Relaxed crystal structures

Ag2GaSe3 (Cc), relaxed in r2SCAN+rVV10:
{"group": "Cc", "cell": {"a": 7.084, "b": 12.651, "c": 6.962, "beta": 107.54}, "sites": [["Ag", "4a", -0.0056, 0.0886, -0.0032], ["Ag", "4a", 0, 0.2545, 0.5], ["Ga", "4a", 0.0125, 0.4206, 0.0111], ["Se", "4a", 0.3653, 0.4171, 0.1116], ["Se", "4a", 0.3824, 0.2365, 0.6136], ["Se", "4a", 0.3848, 0.0741, 0.1435]]}

Ga3Se4 (P-43m), relaxed in r2SCAN+rVV10:
{"group": "P-43m", "cell": {"a": 5.613}, "sites": [["Ga", "3c", 0, 0.5, 0.5], ["Se", "4e", 0.2374, 0.2374, 0.2374]]}

AgGa2 (P4/mmm), relaxed in r2SCAN+rVV10:
{"group": "P4/mmm", "cell": {"a": 2.935, "c": 6.141}, "sites": [["Ag", "1a", 0, 0, 0], ["Ga", "2h", 0.5, 0.5, 0.2988]]}

Ag2Ga (P-62m), relaxed in r2SCAN+rVV10:
{"group": "P-62m", "cell": {"a": 7.705, "c": 2.881}, "sites": [["Ag", "3f", 0.3631, 0, 0], ["Ag", "3g", 0.6961, 0, 0.5], ["Ga", "1a", 0, 0, 0], ["Ga", "2d", "1/3", "2/3", 0.5]]}

Ag13Ga5 (Pm), relaxed in r2SCAN+rVV10:
{"group": "Pm", "cell": {"a": 7.736, "b": 2.875, "c": 13.377, "beta": 90.04}, "sites": [["Ag", "1a", 0, 0, 0], ["Ag", "1a", 0.0022, 0, 0.6951], ["Ag", "1a", 0.0458, 0, 0.35], ["Ag", "1a", 0.3526, 0, 0.0154], ["Ag", "1a", 0.5013, 0, 0.5007], ["Ag", "1a", 0.5073, 0, 0.2008], ["Ag", "1a", 0.5531, 0, 0.8455], ["Ag", "1b", 0.1663, 0.5, 0.1699], ["Ag", "1b", 0.1701, 0.5, 0.5299], ["Ag", "1b", 0.2127, 0.5, 0.8452], ["Ag", "1b", 0.6708, 0.5, 0.6654], ["Ag", "1b", 0.6738, 0.5, 0.0309], ["Ag", "1b", 0.7154, 0.5, 0.3507], ["Ga", "1a", 0.3516, 0, 0.6832], ["Ga", "1a", 0.8503, 0, 0.5153], ["Ga", "1a", 0.8516, 0, 0.1812], ["Ga", "1b", 0.3495, 0.5, 0.3474], ["Ga", "1b", 0.8534, 0.5, 0.8493]]}

AgGa (Pmmn), relaxed in r2SCAN+rVV10:
{"group": "Pmmn", "origin": 2, "cell": {"a": 2.907, "b": 4.803, "c": 4.77}, "sites": [["Ag", "2a", 0.25, 0.25, 0.1008], ["Ga", "2b", 0.25, 0.75, 0.4029]]}

Ag5Ga2 (C2/c), relaxed in r2SCAN+rVV10:
{"group": "C2/c", "cell": {"a": 12.7, "b": 4.997, "c": 7.35, "beta": 94.9}, "sites": [["Ag", "4e", 0, 0.1842, 0.25], ["Ag", "8f", 0.1372, 0.1706, 0.9602], ["Ag", "8f", 0.2158, 0.3363, 0.3201], ["Ga", "8f", 0.076, 0.3296, 0.6045]]}

Ag3Ga (P-6m2), relaxed in r2SCAN+rVV10:
{"group": "P-6m2", "cell": {"a": 2.91, "c": 9.109}, "sites": [["Ag", "1a", 0, 0, 0], ["Ag", "2h", "1/3", "2/3", 0.2578], ["Ga", "1b", 0, 0, 0.5]]}

Ag4Ga (I4/m), relaxed in r2SCAN+rVV10:
{"group": "I4/m", "cell": {"a": 6.342, "c": 4.148}, "sites": [["Ag", "8h", 0.1989, 0.3934, 0], ["Ga", "2a", 0, 0, 0]]}
